Relaxed structures: Cmcm BaPd(010) on I-43d Sc4C3(100)

5 cells of BaPd(010) on 2 of Sc4C3(100), with [201] along [01-1]; the film is strained by +3.5% and −1.3% in the plane and −1.2% along its normal. The learned potential PET-MAD placed the film on the substrate, for up to three pairs of terminations. DFT then relaxed up to 6 Å on each side of the interface, with the rest of the substrate held and the rest of the film rigid, and the same atoms of each slab alone.

The interface (20 Ba, 78 C, 20 Pd and 104 Sc atoms), relaxed in r2SCAN+rVV10:
222
Lattice="7.1939 7.1939 0 -7.1939 7.1939 0 0 0 48" pbc="T T F"
Sc -2.598 5.799 7.103
Sc 4.596 5.799 7.103
Sc -0.936 2.552 7.571
C -0.825 4.834 7.646
Sc -0.936 9.746 7.571
C -0.825 12.028 7.646
C -2.008 7.766 7.981
C 5.186 7.766 7.981
Sc 0.075 6.89 8.249
Sc 0.075 14.084 8.249
C 0.979 1.895 8.604
Sc -4.17 7.704 8.598
Sc 3.024 7.704 8.598
C 0.979 9.089 8.604
C -4.243 5.465 8.772
C 2.951 5.465 8.772
Sc 0.571 4.153 9.237
Sc -3.792 10.52 9.206
Sc 3.402 10.52 9.206
Sc 0.571 11.347 9.237
C -1.707 3.534 9.979
C -1.707 10.728 9.979
Sc -2.077 5.691 10.116
Sc 5.117 5.691 10.116
Sc -1.52 8.597 10.281
Sc 5.674 8.597 10.281
C 0.059 6.432 10.482
C 0.059 13.626 10.482
C -3.692 8.228 10.655
C 3.502 8.228 10.655
Sc 1.334 1.522 10.893
Sc 1.334 8.716 10.893
Sc -4.97 5.861 10.966
Sc 2.224 5.861 10.966
C 1.806 3.689 11.364
C 1.806 10.882 11.364
Sc -3.248 3.263 12.034
Sc -0.398 3.943 12.017
Sc -3.248 10.457 12.034
Sc -0.398 11.137 12.017
C -0.828 1.784 12.431
C -2.652 5.431 12.351
C 4.542 5.431 12.351
C -0.828 8.978 12.431
Sc -0.361 6.833 12.736
Sc 6.833 6.833 12.736
Sc -3.236 7.555 12.736
Sc 3.958 7.555 12.736
C -5.395 7.194 13.274
C 1.798 7.194 13.274
Sc 1.437 2.16 13.812
Sc -5.034 5.034 13.812
Sc 2.16 5.034 13.812
Sc 1.437 9.353 13.812
C 0 4.496 14.173
C -3.597 9.892 14.173
C 3.597 9.892 14.173
C 0 11.69 14.173
Sc -1.437 2.16 14.534
Sc -2.16 5.034 14.534
Sc 5.034 5.034 14.534
Sc -1.437 9.353 14.534
C -1.799 7.194 15.072
C 5.395 7.194 15.072
Sc -6.833 6.833 15.611
Sc 0.361 6.833 15.611
Sc -3.958 7.555 15.611
Sc 3.236 7.555 15.611
C 0.899 1.798 15.972
C -4.496 5.395 15.972
C 2.698 5.395 15.972
C 0.899 8.992 15.972
Sc 3.236 3.236 16.333
Sc 0.361 3.958 16.333
Sc 3.236 10.43 16.333
Sc 0.361 11.152 16.333
C -1.799 3.597 16.871
C -1.799 10.791 16.871
Sc -1.437 1.437 17.409
Sc -2.16 5.757 17.409
Sc 5.034 5.757 17.409
Sc -1.437 8.631 17.409
C 0 6.295 17.77
C -3.597 8.093 17.77
C 3.597 8.093 17.77
C 0 13.488 17.77
Sc 1.437 1.437 18.131
Sc -5.034 5.757 18.131
Sc 2.16 5.757 18.131
Sc 1.437 8.631 18.131
C 1.798 3.597 18.669
C 1.798 10.791 18.669
Sc -3.236 3.236 19.207
Sc -0.361 3.958 19.207
Sc -3.236 10.43 19.207
Sc -0.361 11.152 19.207
C -0.899 1.798 19.569
C -2.698 5.395 19.569
C 4.496 5.395 19.569
C -0.899 8.992 19.569
Sc -0.361 6.833 19.93
Sc 6.833 6.833 19.93
Sc -3.236 7.555 19.93
Sc 3.958 7.555 19.93
C -5.395 7.194 20.468
C 1.798 7.194 20.468
Sc 1.437 2.16 21.006
Sc -5.034 5.034 21.006
Sc 2.16 5.034 21.006
Sc 1.437 9.353 21.006
C 0 4.496 21.367
C -3.597 9.892 21.367
C 3.597 9.892 21.367
C 0 11.69 21.367
Sc -1.437 2.16 21.728
Sc -2.16 5.034 21.728
Sc 5.034 5.034 21.728
Sc -1.437 9.353 21.728
C -1.799 7.194 22.266
C 5.395 7.194 22.266
Sc -6.833 6.833 22.804
Sc 0.361 6.833 22.804
Sc -3.958 7.555 22.804
Sc 3.236 7.555 22.804
C 0.899 1.798 23.166
C -4.496 5.395 23.166
C 2.698 5.395 23.166
C 0.899 8.992 23.166
Sc 3.236 3.236 23.527
Sc 0.361 3.958 23.527
Sc 3.236 10.43 23.527
Sc 0.361 11.152 23.527
C -1.799 3.597 24.065
C -1.799 10.791 24.065
Sc -1.437 1.437 24.603
Sc -2.16 5.757 24.603
Sc 5.034 5.757 24.603
Sc -1.437 8.631 24.603
C 0.004 6.275 24.943
C 0.004 13.478 24.942
C -3.605 8.077 24.968
C 3.593 8.087 24.979
Sc -5.028 5.767 25.262
Sc 1.449 8.632 25.312
Sc 1.457 1.466 25.368
Sc 2.159 5.745 25.352
C 1.801 10.813 25.88
C 1.819 3.601 25.96
Sc -0.353 3.95 26.436
Sc 3.985 10.388 26.389
Sc -0.389 11.161 26.408
Sc -3.223 10.406 26.494
C -0.925 1.809 26.738
C -2.68 5.368 26.724
C 4.562 5.366 26.749
C -0.901 8.995 26.763
Sc 6.81 6.855 27.041
Sc -0.394 6.832 27.068
Sc -3.213 7.494 27.127
Sc 3.946 7.467 27.197
C 1.768 7.097 27.627
C -5.385 7.194 27.745
Sc 2.145 12.146 27.987
Sc 1.418 9.348 28.132
Sc 2.113 5.004 28.29
Sc 1.435 2.255 28.37
C -0.034 4.414 28.635
C 3.604 10.04 28.608
C 0.044 11.765 28.563
C -3.482 10.028 28.738
Sc -1.439 2.105 28.887
Sc -2.196 4.988 28.88
Sc -2.148 12.209 28.886
Sc -1.3 9.293 29.006
C -1.888 7.152 29.209
C 5.322 7.19 29.244
Sc 0.304 13.963 29.693
Sc 0.311 6.719 29.828
Sc -4.021 7.798 29.852
Sc 3.107 8.195 30.136
C 0.889 8.766 30.095
C 1.07 1.521 30.337
Pd -2.163 6.705 31.387
Ba 1.806 11.286 31.419
Pd 2.314 5.803 31.645
Ba -0.209 3.609 31.734
Ba -3.625 10.184 31.86
Pd -5.767 7.705 32.128
Ba 5.369 6.728 32.258
Ba 0.331 8.189 32.668
Pd 3.773 9.299 32.734
Pd -3.645 7.28 33.651
Pd -1.039 11.195 33.853
Pd 0.909 5.575 34.132
Pd 3.608 4.857 34.19
Pd -1.19 1.699 34.455
Pd 1.593 10.345 34.5
Ba -2.572 4.608 34.773
Ba 0.539 13.305 35.172
Ba 1.583 2.875 35.258
Ba 3.127 7.579 35.325
Ba -1.509 8.801 35.429
Ba -1.208 1.68 37.77
Ba 4.548 4.558 37.77
Ba 0.231 5.997 37.77
Ba -4.085 7.435 37.77
Ba 1.67 10.313 37.77
Pd 1.667 3.122 38.59
Pd -2.649 4.56 38.59
Pd 3.106 7.438 38.59
Pd -1.21 8.877 38.59
Pd 0.228 13.193 38.59
Pd -0.488 3.837 40.063
Pd -4.805 5.276 40.063
Pd 5.267 6.715 40.063
Pd 0.95 8.154 40.063
Pd -3.366 9.592 40.063
Ba 0.95 0.962 41.065
Ba 2.389 5.278 41.065
Ba -1.928 6.717 41.065
Ba 3.827 9.595 41.065
Ba -0.489 11.033 41.065

The strained slab of Cmcm BaPd(010) alone (20 Ba and 20 Pd atoms), relaxed in r2SCAN+rVV10:
40
Lattice="7.1939 7.1939 0 -7.1939 7.1939 0 0 0 22.4" pbc="T T F"
Ba -0.486 3.845 6.605
Ba -4.8 5.287 6.607
Ba 5.272 6.725 6.606
Ba 0.956 8.162 6.606
Ba -3.364 9.603 6.606
Pd 0.951 0.974 7.583
Pd 2.388 5.288 7.583
Pd -1.928 6.725 7.584
Pd 3.834 9.601 7.581
Pd -0.483 11.042 7.591
Pd -1.205 1.691 9.098
Pd 4.548 4.57 9.091
Pd 0.232 6.009 9.093
Pd -4.085 7.448 9.093
Pd 1.679 10.323 9.093
Ba 1.674 3.13 9.92
Ba -2.642 4.566 9.92
Ba 3.112 7.444 9.921
Ba -1.204 8.883 9.919
Ba 0.236 13.201 9.921
Ba -1.203 1.688 12.449
Ba 4.552 4.566 12.449
Ba 0.236 6.005 12.449
Ba -4.081 7.443 12.449
Ba 1.674 10.321 12.449
Pd 1.672 3.13 13.27
Pd -2.645 4.568 13.27
Pd 3.11 7.446 13.27
Pd -1.206 8.885 13.27
Pd 0.233 13.201 13.27
Pd -0.484 3.845 14.743
Pd -4.8 5.284 14.743
Pd 5.271 6.723 14.743
Pd 0.955 8.162 14.743
Pd -3.362 9.6 14.743
Ba 0.954 0.97 15.745
Ba 2.393 5.286 15.745
Ba -1.923 6.725 15.745
Ba 3.832 9.603 15.745
Ba -0.485 11.041 15.745
